Relaxed crystal structures

Ge2SiSe6 (C2/c), relaxed in r2SCAN+rVV10:
{"group": "C2/c", "cell": {"a": 13.059, "b": 13.3, "c": 6.125, "beta": 115.54}, "sites": [["Ge", "8f", 0.2129, 0.0855, 0.3694], ["Si", "4e", 0, 0.301, 0.25], ["Se", "8f", 0.0974, 0.4013, 0.5819], ["Se", "8f", 0.1134, 0.2216, 0.1092], ["Se", "8f", 0.1529, 0.0737, 0.6799]]}

Ge2SiSe6 (I-42d), relaxed in r2SCAN+rVV10:
{"group": "I-42d", "cell": {"a": 5.799, "c": 28.397}, "sites": [["Si", "4a", 0, 0, 0], ["Ge", "8c", 0, 0, 0.3324], ["Se", "16e", 0.2414, 0.2408, 0.0401], ["Se", "8d", 0.7455, 0.25, 0.125]]}

GeSe2 (I-42d), relaxed in r2SCAN+rVV10:
{"group": "I-42d", "cell": {"a": 5.796, "c": 9.632}, "sites": [["Ge", "4a", 0, 0, 0], ["Se", "8d", 0.2475, 0.25, 0.125]]}
